Relaxed crystal structures

Sc2InSe4 (Cmcm), relaxed in r2SCAN:
{"group": "Cmcm", "cell": {"a": 3.83, "b": 12.828, "c": 13.555}, "sites": [["Sc", "8f", 0, 0.3646, 0.0647], ["In", "4c", 0, 0.1043, 0.25], ["Se", "4a", 0, 0, 0], ["Se", "4c", 0, 0.4475, 0.25], ["Se", "8f", 0, 0.2719, 0.6142]]}

InTa2Se4 (R-3m), relaxed in r2SCAN:
{"group": "R-3m", "cell": {"a": 3.456, "c": 47.863}, "sites": [["In", "3a", 0, 0, 0], ["Ta", "6c", 0, 0, 0.4314], ["Se", "6c", 0, 0, 0.0633], ["Se", "6c", 0, 0, 0.1324]]}

InMo3Se6 (P-62m), relaxed in r2SCAN:
{"group": "P-62m", "cell": {"a": 5.767, "c": 8.511}, "sites": [["In", "1b", 0, 0, 0.5], ["Mo", "1a", 0, 0, 0], ["Mo", "2c", "1/3", "2/3", 0], ["Se", "6i", 0.3343, 0, 0.1956]]}

InMo3Se6 (Amm2), relaxed in r2SCAN:
{"group": "Amm2", "cell": {"a": 8.9, "b": 3.322, "c": 17.357}, "sites": [["In", "2b", 0.5, 0, 0], ["Mo", "2a", 0, 0, -0.0281], ["Mo", "2a", 0, 0, 0.3045], ["Mo", "2a", 0, 0, 0.6391], ["Se", "4c", 0.1856, 0, 0.0834], ["Se", "4c", 0.1858, 0, 0.4157], ["Se", "4c", 0.1863, 0, 0.7497]]}

In3SnSe4 (Pm-3m), relaxed in r2SCAN:
{"group": "Pm-3m", "cell": {"a": 5.903}, "sites": [["Sn", "1a", 0, 0, 0], ["In", "3c", 0, 0.5, 0.5], ["Se", "1b", 0.5, 0.5, 0.5], ["Se", "3d", 0.5, 0, 0]]}

In2Mo6Se7 (R3), relaxed in r2SCAN:
{"group": "R3", "cell": {"a": 9.585, "c": 12.039}, "sites": [["In", "3a", 0, 0, 0.011], ["In", "3a", 0, 0, 0.7813], ["Mo", "9b", 0.8362, 0.8456, 0.3898], ["Mo", "9b", 0.1632, 0.1517, 0.5713], ["Se", "9b", 0.9768, 0.6678, 0.399], ["Se", "9b", 0.0328, 0.3286, 0.5658], ["Se", "3a", 0, 0, 0.2257]]}

InMo3Se4 (P-1), relaxed in r2SCAN:
{"group": "P-1", "cell": {"a": 6.967, "b": 7.05, "c": 7.072, "alpha": 87.87, "beta": 92.12, "gamma": 91.32}, "sites": [["In", "2i", 0.1863, 0.9262, 0.0427], ["Mo", "2i", 0.2492, 0.4146, 0.5589], ["Mo", "2i", 0.553, 0.2557, 0.4215], ["Mo", "2i", 0.4127, 0.561, 0.2514], ["Se", "2i", 0.3957, 0.1113, 0.7318], ["Se", "2i", 0.7215, 0.406, 0.1262], ["Se", "2i", 0.1189, 0.7305, 0.3925], ["Se", "2i", 0.2234, 0.2529, 0.2472]]}

InTa3Se6 (P-62m), relaxed in PBEsol:
{"group": "P-62m", "cell": {"a": 5.943, "c": 8.042}, "sites": [["In", "1b", 0, 0, 0.5], ["Ta", "1a", 0, 0, 0], ["Ta", "2c", "1/3", "2/3", 0], ["Se", "6i", 0.3339, 0, 0.2064]]}

In2SnSe3 (P-3m1), relaxed in r2SCAN:
{"group": "P-3m1", "cell": {"a": 4.171, "c": 10.313}, "sites": [["Sn", "1a", 0, 0, 0], ["In", "2d", "1/3", "2/3", 0.6624], ["Se", "2d", "1/3", "2/3", 0.1723], ["Se", "1b", 0, 0, 0.5]]}

In2SnSe3 (P3m1), relaxed in r2SCAN:
{"group": "P3m1", "cell": {"a": 4.135, "c": 10.893}, "sites": [["Sn", "1a", 0, 0, 0.01], ["Se", "1b", "1/3", "2/3", 0.2029], ["In", "1c", "2/3", "1/3", 0.342], ["Se", "1a", 0, 0, 0.4811], ["In", "1b", "1/3", "2/3", 0.674], ["Se", "1c", "2/3", "1/3", 0.8654]]}

InTa3Se2 (P4/mmm), relaxed in PBEsol:
{"group": "P4/mmm", "cell": {"a": 3.352, "c": 10.425}, "sites": [["Ta", "1a", 0, 0, 0], ["Ta", "2h", 0.5, 0.5, 0.1521], ["Se", "2g", 0, 0, 0.2703], ["In", "1d", 0.5, 0.5, 0.5]]}

InZr3Se4 (Pm-3m), relaxed in PBEsol:
{"group": "Pm-3m", "cell": {"a": 5.523}, "sites": [["In", "1a", 0, 0, 0], ["Zr", "3c", 0, 0.5, 0.5], ["Se", "1b", 0.5, 0.5, 0.5], ["Se", "3d", 0.5, 0, 0]]}

InMo2Se4 (R-3m), relaxed in r2SCAN:
{"group": "R-3m", "cell": {"a": 3.316, "c": 49.314}, "sites": [["In", "3a", 0, 0, 0], ["Mo", "6c", 0, 0, 0.7648], ["Se", "6c", 0, 0, 0.0644], ["Se", "6c", 0, 0, 0.1318]]}

InMoSe2 (P63/mmc), relaxed in PBEsol:
{"group": "P6_3/mmc", "cell": {"a": 3.258, "c": 19.127}, "sites": [["In", "2a", 0, 0, 0], ["Mo", "2c", "1/3", "2/3", 0.25], ["Se", "4e", 0, 0, 0.1622]]}

InTaSe2 (P63/mmc), relaxed in r2SCAN:
{"group": "P6_3/mmc", "cell": {"a": 3.43, "c": 18.771}, "sites": [["In", "2a", 0, 0, 0], ["Ta", "2c", "1/3", "2/3", 0.25], ["Se", "4e", 0, 0, 0.1615]]}

In3Mo4Se8 (R-3m), relaxed in r2SCAN:
{"group": "R-3m", "cell": {"a": 3.312, "c": 107.525}, "sites": [["In", "3a", 0, 0, 0], ["In", "6c", 0, 0, 0.0899], ["Mo", "6c", 0, 0, 0.3784], ["Mo", "6c", 0, 0, 0.8018], ["Se", "6c", 0, 0, 0.0295], ["Se", "6c", 0, 0, 0.0606], ["Se", "6c", 0, 0, 0.1197], ["Se", "6c", 0, 0, 0.1506]]}
